Relaxed structures from a DFT study of P at the Σ3 (111)[1-10] symmetric tilt grain boundary (coherent twin) in fcc Cu

They can include metastable forms and reference structures, such as a clean host or a free molecule. Learned potentials proposed many of the starting structures, and made any amorphous part.

A bicrystal and its third vector (Cu143P), relaxed in r2SCAN:
144
Lattice="7.5851 -4.3793 0 7.5851 4.3793 0 0 0 24.7601" pbc="T T T"
Cu 5.035 -2.177 0
Cu 7.566 -2.18 0
Cu 10.096 -2.18 0
Cu 1.245 0.011 0
Cu 3.774 0.012 0
Cu 6.302 0.011 0
Cu 8.831 0.008 0
Cu 11.359 0.011 0
Cu 13.888 0.012 0
Cu 5.041 2.202 0
Cu 7.568 2.2 0
Cu 10.093 2.201 0
Cu 6.3 -2.908 2.064
Cu 8.831 -2.908 2.064
Cu 2.511 -0.72 2.064
Cu 5.038 -0.719 2.066
Cu 7.567 -0.72 2.066
Cu 10.096 -0.72 2.066
Cu 12.624 -0.719 2.066
Cu 3.777 1.471 2.065
Cu 6.304 1.47 2.066
Cu 8.832 1.467 2.065
Cu 11.359 1.47 2.066
Cu 7.566 3.66 2.064
Cu 7.566 -3.639 4.123
Cu 3.776 -1.45 4.126
Cu 6.303 -1.45 4.126
Cu 11.361 -1.451 4.126
Cu 8.832 -1.45 4.126
Cu 2.512 0.74 4.123
Cu 5.039 0.74 4.126
Cu 7.569 0.74 4.126
Cu 10.096 0.74 4.126
Cu 12.625 0.741 4.126
Cu 6.303 2.929 4.126
Cu 8.832 2.929 4.123
Cu 5.044 -2.182 6.188
Cu 7.569 -2.18 6.186
Cu 10.096 -2.181 6.186
Cu 1.247 0.01 6.18
Cu 3.775 0.009 6.186
Cu 6.305 0.009 6.182
Cu 8.833 0.013 6.189
Cu 11.362 0.01 6.182
Cu 13.89 0.009 6.186
Cu 5.037 2.197 6.189
Cu 7.569 2.201 6.186
Cu 10.097 2.201 6.186
Cu 5.045 -0.722 8.242
Cu 7.569 -0.717 8.242
Cu 10.099 -0.717 8.242
Cu 12.623 -0.722 8.242
Cu 6.303 1.466 8.242
Cu 11.365 1.466 8.242
Cu 6.31 -2.913 8.253
Cu 8.833 -2.911 8.252
Cu 2.511 -0.72 8.251
Cu 3.772 1.466 8.253
Cu 8.834 1.475 8.253
Cu 7.569 3.659 8.252
Cu 7.572 -3.642 10.32
Cu 3.796 -1.462 10.295
Cu 6.313 -1.452 10.307
Cu 11.356 -1.452 10.307
Cu 8.835 -1.428 10.296
Cu 2.51 0.737 10.32
Cu 5.038 0.732 10.307
Cu 7.567 0.745 10.307
Cu 10.102 0.745 10.307
Cu 12.631 0.733 10.307
Cu 6.286 2.916 10.296
Cu 8.834 2.931 10.32
Cu 5.048 -2.184 12.381
Cu 7.574 -2.177 12.38
Cu 10.095 -2.177 12.381
P 1.249 0.009 12.379
Cu 3.78 0.003 12.381
Cu 6.306 0.008 12.381
Cu 8.835 0.015 12.38
Cu 11.363 0.008 12.381
Cu 13.89 0.003 12.38
Cu 5.037 2.195 12.38
Cu 7.565 2.199 12.381
Cu 10.105 2.199 12.381
Cu 7.574 -3.643 14.441
Cu 2.512 0.737 14.44
Cu 8.835 2.931 14.44
Cu 3.798 -1.463 14.465
Cu 6.313 -1.452 14.454
Cu 11.356 -1.452 14.454
Cu 8.835 -1.43 14.466
Cu 5.038 0.733 14.454
Cu 7.568 0.745 14.454
Cu 10.102 0.745 14.454
Cu 12.631 0.733 14.454
Cu 6.288 2.917 14.466
Cu 6.311 -2.913 16.507
Cu 8.835 -2.912 16.51
Cu 2.513 -0.721 16.508
Cu 5.045 -0.721 16.519
Cu 7.569 -0.718 16.519
Cu 10.099 -0.718 16.518
Cu 12.623 -0.721 16.519
Cu 3.773 1.466 16.507
Cu 6.303 1.466 16.518
Cu 8.834 1.474 16.507
Cu 11.365 1.466 16.519
Cu 7.571 3.658 16.51
Cu 5.043 -2.182 18.571
Cu 7.571 -2.181 18.574
Cu 10.096 -2.18 18.574
Cu 1.249 0.009 18.58
Cu 3.775 0.01 18.574
Cu 6.304 0.01 18.578
Cu 8.832 0.013 18.572
Cu 11.361 0.01 18.578
Cu 13.892 0.009 18.574
Cu 5.037 2.198 18.572
Cu 7.569 2.2 18.574
Cu 10.097 2.2 18.574
Cu 7.567 -3.639 20.637
Cu 3.775 -1.45 20.634
Cu 6.303 -1.45 20.634
Cu 8.832 -1.449 20.634
Cu 11.36 -1.449 20.635
Cu 2.511 0.741 20.637
Cu 5.039 0.741 20.634
Cu 7.567 0.74 20.635
Cu 10.095 0.74 20.634
Cu 12.625 0.741 20.634
Cu 6.303 2.929 20.634
Cu 8.831 2.929 20.637
Cu 6.3 -2.907 22.695
Cu 8.831 -2.908 22.696
Cu 2.51 -0.719 22.696
Cu 5.038 -0.718 22.694
Cu 7.566 -0.72 22.695
Cu 10.095 -0.719 22.695
Cu 12.624 -0.719 22.695
Cu 3.776 1.472 22.696
Cu 6.303 1.471 22.695
Cu 8.83 1.468 22.696
Cu 11.358 1.47 22.694
Cu 7.566 3.66 22.696

A bicrystal and its third vector (Cu71P), relaxed in r2SCAN:
72
Lattice="5.0567 4.3793 -0.0001 -2.5284 4.3793 0 -0.0002 -0.0001 24.7915" pbc="T T T"
Cu -0.007 2.198 0.001
Cu 2.519 2.198 0.001
Cu -1.271 4.39 0.001
Cu 1.257 4.39 0.001
Cu 3.783 4.389 0.001
Cu 2.519 6.58 0.001
Cu 1.257 1.468 2.07
Cu -0.008 3.657 2.067
Cu 2.521 3.658 2.068
Cu 1.258 5.849 2.069
Cu 3.784 5.848 2.067
Cu 2.521 8.038 2.069
Cu -0.005 0.738 4.129
Cu -1.271 2.923 4.131
Cu 1.258 2.924 4.129
Cu -0.005 5.114 4.128
Cu 2.523 5.115 4.131
Cu 1.258 7.306 4.132
Cu -0.003 2.193 6.196
Cu 2.524 2.192 6.19
Cu -1.268 4.382 6.189
Cu 1.259 4.381 6.189
Cu 3.793 4.386 6.193
Cu 2.525 6.571 6.201
Cu 2.528 3.652 8.243
Cu 1.263 1.457 8.256
Cu -0.005 3.65 8.255
Cu 1.257 5.834 8.257
Cu 3.796 5.841 8.27
Cu 2.527 8.029 8.262
Cu 0 0.728 10.336
Cu -1.265 2.919 10.33
Cu 1.275 2.929 10.295
Cu -0.003 5.105 10.321
Cu 2.528 5.112 10.318
Cu 1.246 7.288 10.306
Cu -0.003 2.199 12.397
Cu 2.515 2.187 12.397
P -1.268 4.384 12.397
Cu 1.263 4.382 12.397
Cu 3.777 4.375 12.397
Cu 2.518 6.572 12.397
Cu 0 0.728 14.458
Cu -1.265 2.919 14.464
Cu 1.275 2.929 14.498
Cu -0.003 5.105 14.473
Cu 2.528 5.111 14.476
Cu 1.246 7.287 14.487
Cu 1.263 1.457 16.538
Cu -0.005 3.65 16.538
Cu 1.257 5.834 16.536
Cu 3.796 5.84 16.524
Cu 2.527 8.029 16.532
Cu 2.528 3.652 16.551
Cu -0.004 2.193 18.597
Cu 2.524 2.192 18.604
Cu -1.268 4.381 18.605
Cu 1.259 4.381 18.604
Cu 3.793 4.386 18.601
Cu 2.525 6.57 18.593
Cu -0.005 0.737 20.665
Cu -1.271 2.923 20.663
Cu 1.258 2.924 20.665
Cu -0.005 5.114 20.666
Cu 2.522 5.115 20.663
Cu 1.258 7.305 20.661
Cu 1.257 1.468 22.724
Cu -0.008 3.657 22.727
Cu 2.521 3.658 22.725
Cu 1.257 5.849 22.725
Cu 3.784 5.848 22.726
Cu 2.521 8.038 22.725

A bicrystal and its third vector (Cu35P), relaxed in r2SCAN:
36
Lattice="3.7926 2.1896 0.0001 -3.7926 2.1896 0 0.0004 0.0001 24.7626" pbc="T T T"
Cu -2.538 2.196 0
Cu -0.009 2.197 0
Cu 2.519 2.197 0
Cu -1.273 1.467 2.065
Cu 1.255 1.467 2.065
Cu -0.01 3.656 2.065
Cu -0.009 0.737 4.124
Cu -1.274 2.926 4.124
Cu 1.254 2.927 4.124
Cu -2.538 2.197 6.189
Cu -0.01 2.197 6.182
Cu 2.518 2.197 6.182
Cu -1.271 1.466 8.247
Cu 1.253 1.471 8.247
Cu -0.013 3.656 8.247
Cu -0.004 0.734 10.304
Cu -1.284 2.924 10.299
Cu 1.252 2.937 10.299
P -2.536 2.196 12.383
Cu -0.02 2.205 12.382
Cu 2.507 2.202 12.382
Cu -0.003 0.734 14.459
Cu -1.283 2.924 14.465
Cu 1.252 2.937 14.465
Cu -1.271 1.466 16.517
Cu 1.253 1.471 16.517
Cu -0.013 3.656 16.517
Cu -2.538 2.197 18.575
Cu -0.01 2.198 18.581
Cu 2.518 2.198 18.581
Cu -0.009 0.738 20.639
Cu -1.274 2.927 20.639
Cu 1.255 2.928 20.639
Cu -1.273 1.467 22.699
Cu 1.255 1.468 22.699
Cu -0.009 3.657 22.699
